Relaxed structures from a DFT study of F on O's site in a stack of amorphous Al2O3 between W(110) electrodes with 6.2 more O per nm²

They can include metastable forms and reference structures, such as a clean host or a free molecule. Learned potentials proposed many of the starting structures, and made any amorphous part.

A periodic cell (Al66FO112W80), relaxed in r2SCAN:
259
Lattice="10.3903 0 0 -0.9665 10.9352 0 0.2203 -0.4904 27.9733" pbc="T T T"
W 5.212 6.976 0.019
W 3.154 2.245 0.109
W 0.525 2.869 0.065
W 5.669 4.184 0.074
W 2.675 7.66 0.061
W 6.55 8.014 2.135
W 8.966 10.081 2.125
W 6.288 10.734 2.134
W 4.617 0.494 2.184
W 1.972 1.186 2.217
W 9.669 1.899 2.166
W 7.048 2.543 2.195
W 4.352 3.249 2.221
W 1.695 3.955 2.176
W 9.426 4.635 2.163
W 6.785 5.276 2.168
W 4.119 5.971 2.246
W 1.455 6.679 2.181
W 9.215 7.349 2.159
W 3.878 8.704 2.236
W 1.225 9.403 2.164
W 0.734 0.175 4.417
W 8.483 0.851 4.41
W 5.809 1.532 4.427
W 3.154 2.212 4.442
W 0.505 2.909 4.433
W 8.229 3.597 4.418
W 2.908 4.961 4.447
W 0.253 5.639 4.422
W 7.985 6.328 4.411
W 5.333 6.982 4.43
W 0.005 8.386 4.413
W 7.739 9.053 4.376
W 5.084 9.73 4.412
W 5.592 4.256 4.46
W 2.652 7.696 4.452
W 2.416 10.422 4.455
W 9.198 7.356 6.598
W 6.523 8.024 6.616
W 8.975 10.124 6.637
W 6.296 10.783 6.585
W 4.607 0.53 6.671
W 1.962 1.19 6.743
W 9.684 1.907 6.678
W 7.051 2.567 6.672
W 4.351 3.257 6.67
W 1.693 3.922 6.679
W 9.442 4.63 6.679
W 6.788 5.293 6.726
W 4.116 5.989 6.685
W 1.446 6.671 6.676
W 3.849 8.713 6.675
W 1.225 9.414 6.709
W 7.745 9.064 8.646
W 8.503 0.948 8.845
W 5.818 1.599 8.76
W 2.838 4.907 8.841
W -0.093 8.421 8.834
W 5.146 9.794 8.753
W 0.649 0.168 8.927
W 3.162 2.171 8.924
W 5.617 4.173 8.871
W 0.129 5.753 8.886
W 7.977 6.452 8.886
W 5.245 7.123 8.922
W 2.583 7.7 8.924
W 0.532 2.869 9
W 8.237 3.716 9.005
W 2.498 10.426 9.051
O 4.473 5.319 10.115
O 1.811 6.11 10.131
O 6.777 0.461 10.197
O 2.17 3.503 10.27
O -0.269 4.231 10.342
O 10.002 1.359 10.431
O 6.781 6.733 10.412
O 3.643 0.927 10.62
O 7.068 3.861 10.568
O -0.212 9.621 10.631
F 7.457 9.397 10.657
O 2.488 8.988 10.766
Al 4.261 8.458 10.991
Al 1.119 4.337 11.66
Al 6.933 -0.012 11.89
Al 4.318 5.355 11.857
Al 8.755 9.66 11.894
Al 1.068 9.453 11.962
Al 6.936 6.946 12.207
O 4.962 6.982 12.175
O 5.223 9.352 12.201
Al 3.951 1.019 12.34
Al 9.756 1.585 12.315
O 8.398 7.995 12.308
O 8.613 0.079 12.378
Al 7.206 3.978 12.44
O 0.818 2.723 12.458
O 5.335 4.126 12.486
O 2.737 5.251 12.559
O 7.989 5.571 12.622
O 0.763 7.844 12.607
O 8.338 2.61 12.763
O 0.358 5.468 12.796
O 5.691 0.85 12.896
Al 9.524 6.716 12.865
O 2.294 10.418 12.943
O -0.328 10.273 12.985
O 3.42 2.475 13.234
Al 1.827 6.622 13.265
Al 5.016 8.229 13.646
O 3.25 7.994 13.842
Al 1.719 2.44 13.935
Al 4.874 3.372 14.084
O 6.482 7.288 14.072
O 10.008 1.311 14.237
O 6.711 3.727 14.302
Al 8.437 2.12 14.519
Al 2.468 9.463 14.466
Al 5.775 0.335 14.649
O 9.34 7.224 14.604
Al 0.71 -0.155 14.764
O 5.402 9.567 14.821
O 2.058 1.029 14.929
O 1.596 6.469 15.096
O 0.895 9.19 15.129
O 4.884 1.888 15.223
O 1.408 3.629 15.246
O 4.083 4.46 15.345
Al 7.734 7.324 15.305
O 7.203 1.158 15.402
O 8.905 3.481 15.564
Al 2.407 5.015 15.62
Al 0.312 7.621 15.648
O 3.316 10.542 15.588
Al 7.453 4.432 15.729
Al 3.37 1.07 16.096
Al 0.023 3.54 16.436
O 7.872 5.966 16.405
O 7.375 8.658 16.424
Al 5.676 9.119 16.532
O -0.805 10.52 16.452
Al 6.14 2.019 16.675
O 6.27 3.757 16.79
O 4.495 7.998 17.138
Al 4.608 4.231 17.156
O 9.804 7.761 17.207
O 0.19 5.102 17.258
O 2.838 5.162 17.353
Al 8.769 9.252 17.374
O 0.08 2.264 17.509
O 4.369 2.273 17.495
O 2.408 0.69 17.578
Al 0.504 0.678 17.944
O 5.367 10.204 17.92
Al 9.091 6.106 17.969
O 7.13 1.691 18.064
Al 3.78 6.726 18.134
O 5.186 5.592 18.207
O 2.42 8.247 18.382
O 8.252 10.506 18.487
Al 1.457 5.237 18.646
Al 3.89 9.325 18.595
O 8.211 4.559 18.693
Al 3.531 1.3 18.766
Al 7.642 0.219 18.924
O 7.831 6.941 19.113
Al 7.698 2.945 19.201
Al 6.633 5.382 19.27
O 0.218 6.407 19.323
Al 0.999 8.051 19.435
O 4.184 -0.137 19.61
O 2.908 6.053 19.586
O -0.046 9.374 19.628
O 6.083 3.591 19.74
O 0.961 1.074 19.755
O 0.916 4.064 19.845
O 4.567 8.252 19.912
O 3.321 2.561 19.957
O 8.463 1.643 20.074
Al 1.575 2.569 20.412
O 6.174 10.528 20.598
Al 0.884 -0.336 20.841
Al 3.348 7.217 20.817
Al -0.182 5.221 20.876
Al 7.861 7.14 20.893
Al 4.837 3.17 20.953
O 6.478 5.989 20.999
O 1.782 7.999 21.085
Al 5.509 9.019 21.278
Al 4.02 0.051 21.439
O 9.026 4.093 21.447
Al 8.326 0.647 21.483
O 9.455 6.807 21.55
O 3.938 4.526 21.784
O 9.805 -0.293 21.864
O 2.271 0.168 21.924
O 4.842 1.59 21.864
O 7.165 8.469 21.871
O 1.151 5.569 22.039
O 4.007 9.64 22.131
O 1.662 2.757 22.174
O 6.172 3.735 22.336
O 4.378 7.139 22.259
Al 5.393 5.525 22.382
Al 0.715 7.324 22.379
Al 2.326 4.381 22.504
Al 7.923 3.484 22.557
O 7.607 1.709 22.688
Al 8.481 9.152 23.106
O -0.106 8.683 23.192
Al 5.895 2.026 23.275
Al 1.528 1.331 23.391
Al 3.631 8.42 23.505
O 2.161 7.26 23.727
O 5.921 5.843 24.059
O 5.706 0.497 24.246
O 0.016 2.152 24.202
O 2.578 4.544 24.24
O 7.58 10.423 24.151
O 3.089 1.649 24.264
O 8.039 3.815 24.31
O 8.141 7.793 24.34
O 5.29 8.644 24.361
O 2.547 9.669 24.392
O 0.945 -0.066 24.451
O 5.289 3.135 24.629
O -0.1 5.343 24.657
Al 0.79 9.259 24.739
Al 5.945 10.276 24.82
Al 4.069 0.313 24.899
Al 9.717 3.629 24.922
Al 1.586 6.027 24.912
Al 6.506 7.322 24.896
Al 3.55 3.246 24.972
Al 9.757 0.577 25.084
Al 6.502 4.478 25.205
Al 9.212 6.709 25.358
O 0.402 7.605 25.563
O 7.663 5.846 25.857
O 8.665 1.582 26.165
O 2.792 3.039 26.538
O 5.138 4.904 26.529
O 8.774 10.204 26.542
O 6.872 -0.338 26.592
O 4.256 0.511 26.643
O 2.17 5.756 26.593
O 6.341 7.932 26.625
O 1.036 9.686 26.621
O 10.179 3.609 26.67
W 0.23 7.872 27.728
W 8.348 2.943 27.821
W 8.629 0.368 27.856
W 5.942 1.024 27.944
W 3.213 4.483 27.924
W 8.211 5.782 27.891
W 8.106 8.442 27.91
W 2.649 9.789 27.947
W 0.875 -0.222 27.961
W 0.403 5.247 27.965
W 5.273 9.131 27.967

A periodic cell (Al66FO112W80), relaxed in r2SCAN:
259
Lattice="10.3903 0 0 -0.9665 10.9352 0 0.2203 -0.4904 27.9733" pbc="T T T"
W 0.615 0.281 0.002
W 0.142 5.748 0.003
W 5.181 6.987 0.038
W 5.017 9.631 0.005
W 3.12 2.257 0.132
W 0.494 2.877 0.075
W 5.638 4.194 0.089
W 2.643 7.67 0.076
W 8.922 10.091 2.144
W 4.579 0.502 2.208
W 1.933 1.193 2.238
W 9.626 1.906 2.192
W 7.009 2.553 2.22
W 4.315 3.257 2.242
W 1.657 3.963 2.198
W 9.388 4.643 2.18
W 6.744 5.282 2.197
W 1.419 6.684 2.201
W 9.174 7.359 2.178
W 6.51 8.025 2.155
W 1.183 9.412 2.18
W 6.248 10.745 2.159
W 4.082 5.978 2.264
W 3.84 8.711 2.259
W 0.685 0.18 4.439
W 8.432 0.86 4.442
W 0.203 5.644 4.442
W 7.933 6.336 4.435
W -0.042 8.388 4.431
W 7.689 9.062 4.409
W 5.043 9.736 4.443
W 5.762 1.54 4.46
W 3.111 2.216 4.471
W 0.454 2.916 4.459
W 8.174 3.602 4.461
W 5.542 4.265 4.489
W 2.867 4.957 4.481
W 5.285 6.986 4.464
W 2.608 7.694 4.469
W 2.379 10.422 4.481
W 9.132 7.367 6.627
W 6.221 10.799 6.647
W 4.551 0.515 6.698
W 1.907 1.202 6.748
W 9.628 1.908 6.707
W 6.996 2.574 6.725
W 4.313 3.228 6.737
W 1.643 3.934 6.71
W 9.392 4.656 6.691
W 4.063 5.976 6.734
W 1.397 6.668 6.707
W 6.466 8.034 6.65
W 3.8 8.692 6.708
W 1.171 9.411 6.71
W 8.915 10.143 6.663
W 6.718 5.3 6.768
W 7.634 9.137 8.7
W -0.158 8.417 8.822
W 5.055 9.695 8.807
W 8.416 0.967 8.911
W 5.726 1.525 8.941
W 3.086 2.212 8.907
W 2.794 4.917 8.927
W 0.098 5.794 8.924
W 7.889 6.472 8.935
W 0.645 0.159 8.974
W 0.44 2.853 8.992
W 8.229 3.824 8.976
W 5.563 4.164 8.964
W 5.148 7.027 8.991
W 2.509 7.712 8.985
W 2.352 10.407 8.973
O 1.759 6.107 10.217
O 2.055 3.511 10.344
O 4.395 5.297 10.301
O 7.072 1.308 10.438
O 10.006 1.324 10.442
O 9.936 4.174 10.35
O 4.11 1.109 10.452
O 7.033 3.96 10.545
O 6.739 6.744 10.515
O -0.344 9.556 10.649
F 7.451 9.249 10.726
O 2.387 9.01 10.776
Al 4.113 8.394 11.108
O 5.017 9.85 11.064
Al 0.825 4.156 11.602
Al 6.967 0.17 11.733
Al 0.986 9.525 11.886
Al 8.698 9.622 11.939
Al 4.405 5.49 12.056
Al 4.096 1.034 12.224
Al 6.951 6.942 12.325
O 5.011 7.229 12.342
O 8.559 0.01 12.402
Al 9.817 1.401 12.414
Al 7.357 3.98 12.368
O 0.841 2.615 12.516
O 8.361 8.016 12.52
O 5.529 4.304 12.608
O 8.12 5.57 12.603
O 0.704 7.924 12.635
O 8.464 2.6 12.723
O 0.529 5.495 12.704
O 2.222 10.555 12.81
O 5.754 0.778 12.913
Al 9.583 6.719 12.869
O -0.371 10.435 12.929
O 3.602 2.51 13.137
O 3.096 5.493 13.227
Al 1.845 6.754 13.282
O 3.171 8.154 13.73
Al 1.95 2.5 13.859
Al 5.067 3.355 14.084
O 6.484 6.997 14.224
O 9.892 1.22 14.327
Al 4.86 7.805 14.277
Al 2.372 9.607 14.337
O 6.926 3.563 14.355
Al 8.396 2.16 14.515
Al 5.868 0.24 14.615
O 9.416 7.119 14.639
O 5.484 9.468 14.693
Al 0.67 -0.067 14.821
O 2.09 1.101 14.933
O 1.572 3.767 15.042
O 1.652 6.598 15.108
O 0.816 9.308 15.083
O 4.965 1.864 15.197
O 4.333 4.442 15.317
Al 2.676 5.135 15.254
Al 7.814 7.244 15.348
O 7.243 1.076 15.442
O 3.356 10.536 15.445
O 9.041 3.398 15.661
Al 0.352 7.679 15.65
Al 7.597 4.371 15.812
Al 3.477 1.083 16.043
Al 0.265 3.608 16.304
O 4.604 7.602 16.296
O 7.449 8.648 16.364
Al 5.715 9.014 16.447
O 7.978 5.916 16.471
Al 6.169 1.981 16.641
O -0.777 10.628 16.621
O 6.385 3.701 16.844
Al 4.689 4.256 17.109
O 2.911 5.216 17.13
O 0.227 5.12 17.207
O -0.512 7.816 17.212
O 0.759 2.4 17.367
O 4.364 2.367 17.433
Al 8.786 9.261 17.442
O 2.705 0.519 17.573
Al 3.811 6.746 17.808
O 5.208 9.976 17.844
Al 0.926 0.783 17.851
Al 9.17 6.071 17.967
O 6.948 1.526 18.13
O 5.259 5.662 18.126
O 2.6 8.3 18.186
Al 1.525 5.224 18.521
O 8.24 4.471 18.712
O 7.964 10.102 18.662
Al 3.669 1.396 18.758
Al 3.808 9.468 18.809
Al 7.539 0.078 18.987
O 7.893 6.882 19.082
Al 7.609 2.874 19.172
Al 6.681 5.383 19.232
O 0.284 6.42 19.245
Al 1.092 8.047 19.296
O 2.958 6.1 19.371
O 0.128 9.447 19.504
O 4.224 -0.019 19.709
O 1.007 1.107 19.674
O 6.046 3.6 19.713
O 0.961 4.102 19.792
O 3.352 2.622 19.945
O 4.575 8.291 19.907
O 8.438 1.589 20.021
Al 1.602 2.611 20.378
Al 3.409 7.131 20.722
O 6.066 10.529 20.686
Al 0.891 -0.317 20.771
Al -0.145 5.233 20.827
Al 7.89 7.163 20.849
Al 4.839 3.233 20.978
O 6.503 6.007 20.96
O 1.852 7.969 20.965
Al 5.469 8.961 21.367
Al 4.006 0.12 21.525
Al 8.3 0.639 21.475
O 9.087 4.111 21.476
O 9.501 6.841 21.469
O 3.937 4.633 21.748
O 9.81 -0.289 21.8
O 2.239 0.209 21.905
O 4.808 1.668 21.913
O 7.188 8.466 21.862
O 1.183 5.599 21.99
O 1.676 2.786 22.147
O 4.454 7.221 22.19
O 3.957 9.674 22.164
O 6.177 3.788 22.32
Al 0.757 7.357 22.302
Al 5.434 5.578 22.369
Al 2.331 4.412 22.505
Al 7.938 3.519 22.55
O 7.598 1.746 22.657
O -0.078 8.693 23.149
Al 8.496 9.166 23.09
Al 5.902 2.065 23.298
Al 1.502 1.354 23.387
Al 3.614 8.45 23.508
O 2.193 7.262 23.68
O 5.916 5.88 24.054
O 7.568 10.452 24.119
O 0.002 2.171 24.199
O 2.569 4.562 24.238
O 5.694 0.529 24.257
O 3.064 1.66 24.272
O 8.017 3.83 24.311
O 8.155 7.825 24.347
O 5.293 8.67 24.341
O 0.911 -0.062 24.431
O 2.529 9.687 24.412
O 5.266 3.172 24.622
O -0.11 5.353 24.658
Al 0.771 9.277 24.741
Al 5.939 10.301 24.823
Al 4.054 0.333 24.92
Al 9.698 3.646 24.93
Al 1.57 6.066 24.91
Al 6.516 7.347 24.909
Al 3.525 3.263 24.99
Al 9.735 0.592 25.092
Al 6.484 4.509 25.217
Al 9.214 6.727 25.377
O 0.422 7.611 25.539
O 7.643 5.878 25.854
O 8.633 1.594 26.165
O 2.751 3.048 26.55
O 5.119 4.92 26.537
O 8.739 10.224 26.543
O 6.842 -0.328 26.598
O 2.145 5.772 26.597
O 6.309 7.951 26.631
O 0.994 9.703 26.628
O 4.225 0.528 26.661
O 10.157 3.614 26.677
W 8.316 2.956 27.838
W 0.205 7.888 27.752
W 8.591 0.38 27.866
W 3.174 4.495 27.941
W 8.181 5.799 27.903
W 8.077 8.456 27.919
W 5.909 1.036 27.962
W 2.61 9.799 27.961

A periodic cell (Al66O113W80), relaxed in r2SCAN:
259
Lattice="10.3903 0 0 -0.9665 10.9352 0 0.2203 -0.4904 27.9733" pbc="T T T"
W 0.636 0.222 0.003
W 0.162 5.696 0.01
W 5.192 6.934 0.034
W 5.035 9.58 0.01
W 3.124 2.19 0.118
W 0.498 2.816 0.073
W 5.648 4.135 0.081
W 2.656 7.612 0.078
W 8.941 10.027 2.143
W 4.593 0.44 2.199
W 1.945 1.132 2.229
W 9.648 1.84 2.188
W 7.024 2.486 2.205
W 4.329 3.196 2.228
W 1.668 3.903 2.182
W 9.4 4.576 2.176
W 6.761 5.227 2.175
W 1.424 6.629 2.196
W 9.188 7.3 2.178
W 6.53 7.964 2.153
W 1.194 9.349 2.185
W 6.268 10.679 2.151
W 4.095 5.922 2.258
W 3.851 8.653 2.252
W 8.456 0.781 4.435
W 5.788 1.466 4.427
W 3.121 2.162 4.44
W 8.205 3.535 4.426
W 2.871 4.913 4.444
W 0.227 5.584 4.433
W 7.962 6.268 4.43
W 5.306 6.936 4.446
W -0.027 8.326 4.443
W 7.712 8.996 4.417
W 5.061 9.671 4.433
W 0.704 0.101 4.455
W 0.478 2.843 4.453
W 5.562 4.197 4.458
W 2.619 7.648 4.467
W 2.381 10.369 4.466
W 4.572 0.477 6.646
W 4.316 3.213 6.633
W 9.666 1.805 6.689
W 7.034 2.49 6.666
W 1.67 3.871 6.691
W 9.413 4.542 6.704
W 6.741 5.241 6.699
W 4.076 5.949 6.676
W 1.394 6.612 6.703
W 9.136 7.289 6.659
W 6.493 7.966 6.67
W 3.791 8.663 6.683
W 8.912 10.052 6.715
W 6.284 10.705 6.65
W 1.94 1.125 6.755
W 1.176 9.348 6.755
W 5.754 1.615 8.743
W 8.273 3.529 8.845
W 5.597 4.173 8.843
W 5.019 9.797 8.757
W 0.659 0.173 8.901
W 3.188 2.141 8.928
W 2.857 4.9 8.852
W 0.109 5.73 8.905
W 7.921 6.255 8.9
W 5.093 7.08 8.924
W -0.168 8.366 8.873
W 7.63 8.875 8.887
W 8.42 0.725 8.993
W 0.529 2.826 8.968
W 2.536 7.655 8.982
W 2.504 10.397 9.097
O 7.192 4.665 10.119
O 4.502 5.32 10.135
O 6.599 0.515 10.214
O 2.191 3.471 10.217
O 1.754 5.981 10.222
O -0.283 4.183 10.302
O 6.862 7.329 10.273
O 10.044 1.384 10.469
O 7.569 10.061 10.507
O -0.113 9.695 10.595
O 3.522 0.879 10.656
O 2.494 8.977 10.788
Al 4.275 8.474 10.997
Al 1.158 4.464 11.575
Al 7.068 -0.055 11.823
Al 8.796 9.905 11.845
Al 4.394 5.342 11.877
Al 1.113 9.533 11.973
Al 6.977 7.194 12.125
O 5.058 6.957 12.156
O 8.445 8.221 12.237
O 5.38 9.288 12.173
Al 4.006 1.041 12.34
Al 9.792 1.79 12.273
O 0.863 2.872 12.42
O 5.454 4.066 12.393
O 8.016 5.781 12.481
O 8.635 0.287 12.582
O 2.814 5.295 12.596
O 0.81 7.935 12.632
Al 7.272 4.206 12.675
O 0.377 5.584 12.725
O 5.749 0.802 12.849
O 8.381 2.82 12.825
Al 9.579 6.898 12.795
O -0.254 10.382 12.964
O 2.37 10.435 12.964
O 3.455 2.514 13.214
Al 1.862 6.667 13.252
Al 5.074 8.244 13.654
O 3.312 8.018 13.826
Al 1.692 2.472 13.922
O 6.56 7.361 14.048
Al 4.888 3.419 14.069
O 10.199 1.484 14.218
O 6.667 4.049 14.371
Al 8.562 2.094 14.522
Al 2.547 9.494 14.481
Al 5.847 0.367 14.6
O 9.368 7.311 14.565
Al 0.816 -0.108 14.748
O 5.435 9.591 14.818
O 2.147 1.081 14.927
O 1.619 6.515 15.084
O 0.961 9.242 15.132
O 4.973 1.934 15.18
O 1.408 3.678 15.234
O 4.084 4.477 15.344
Al 7.778 7.363 15.298
O 7.271 1.207 15.364
O 8.898 3.48 15.594
Al 2.414 5.05 15.61
Al 0.342 7.675 15.628
O 3.389 10.589 15.601
Al 7.487 4.471 15.842
Al 3.433 1.109 16.105
Al 0.044 3.567 16.432
O 7.934 6.022 16.427
O 7.39 8.682 16.428
O -0.801 10.569 16.397
Al 5.687 9.134 16.532
Al 6.18 2.027 16.659
O 6.277 3.759 16.835
Al 4.61 4.25 17.146
O 4.504 8.01 17.132
O -0.554 7.806 17.191
O 0.203 5.126 17.258
O 2.848 5.177 17.348
Al 8.795 9.294 17.334
O 4.379 2.24 17.458
O 0.124 2.293 17.506
O 2.423 0.679 17.568
Al 0.533 0.701 17.929
O 5.395 10.203 17.932
O 7.162 1.689 18.049
Al 9.119 6.142 17.982
Al 3.789 6.74 18.139
O 5.196 5.603 18.207
O 2.438 8.249 18.392
O 8.294 10.537 18.462
Al 1.466 5.244 18.648
Al 3.909 9.33 18.602
O 8.217 4.558 18.674
Al 3.538 1.288 18.763
Al 7.673 0.221 18.923
O 7.843 6.937 19.129
Al 7.709 2.945 19.203
Al 6.643 5.381 19.274
O 0.225 6.417 19.322
Al 1.014 8.056 19.445
O 4.196 -0.141 19.615
O 2.916 6.05 19.587
O -0.034 9.372 19.642
O 6.092 3.584 19.741
O 0.979 1.077 19.751
O 0.922 4.067 19.845
O 3.335 2.563 19.941
O 4.579 8.244 19.915
O 8.468 1.636 20.076
Al 1.589 2.572 20.409
O 6.196 10.514 20.593
Al 0.888 -0.332 20.841
Al 3.356 7.209 20.822
Al -0.181 5.209 20.884
Al 7.866 7.129 20.906
Al 4.844 3.162 20.956
O 6.48 5.98 21.005
O 1.79 7.987 21.097
Al 5.519 9.014 21.282
Al 4.022 0.039 21.445
O 9.015 4.081 21.437
Al 8.333 0.639 21.489
O 9.46 6.79 21.558
O 3.937 4.514 21.787
O 9.813 -0.296 21.872
O 2.275 0.156 21.929
O 4.84 1.58 21.866
O 7.17 8.459 21.883
O 1.15 5.552 22.048
O 4.015 9.629 22.135
O 1.665 2.743 22.174
O 6.168 3.724 22.339
O 4.378 7.125 22.265
Al 5.391 5.513 22.388
Al 0.72 7.308 22.389
Al 2.328 4.366 22.517
Al 7.919 3.472 22.56
O 7.602 1.696 22.689
Al 8.481 9.135 23.12
O -0.109 8.66 23.207
Al 5.891 2.01 23.281
Al 1.522 1.311 23.398
Al 3.629 8.401 23.511
O 2.159 7.237 23.738
O 5.915 5.825 24.067
O 0.01 2.128 24.211
O 7.575 10.405 24.157
O 5.7 0.48 24.254
O 3.085 1.628 24.271
O 8.031 3.792 24.315
O 2.574 4.522 24.253
O 8.134 7.771 24.355
O 5.286 8.626 24.369
O 2.541 9.646 24.396
O 0.942 -0.09 24.462
O 5.282 3.115 24.633
O -0.109 5.312 24.668
Al 0.785 9.231 24.755
Al 5.939 10.257 24.828
Al 4.061 0.29 24.905
Al 9.707 3.601 24.933
Al 1.575 6.005 24.926
Al 6.497 7.301 24.908
Al 3.544 3.224 24.989
Al 9.753 0.549 25.099
Al 6.493 4.457 25.212
Al 9.204 6.679 25.369
O 0.397 7.568 25.573
O 7.656 5.817 25.87
O 8.649 1.542 26.177
O 2.774 2.997 26.55
O 5.133 4.866 26.536
O 6.857 -0.38 26.603
O 2.146 5.714 26.609
O 6.316 7.887 26.64
O 1.018 9.648 26.632
O 8.756 10.159 26.551
O 4.237 0.468 26.651
O 10.16 3.569 26.682
W 0.213 7.829 27.749
W 8.328 2.9 27.838
W 8.607 0.323 27.866
W 3.183 4.435 27.943
W 8.196 5.738 27.906
W 8.089 8.404 27.926
W 5.922 0.979 27.956
W 2.628 9.745 27.959
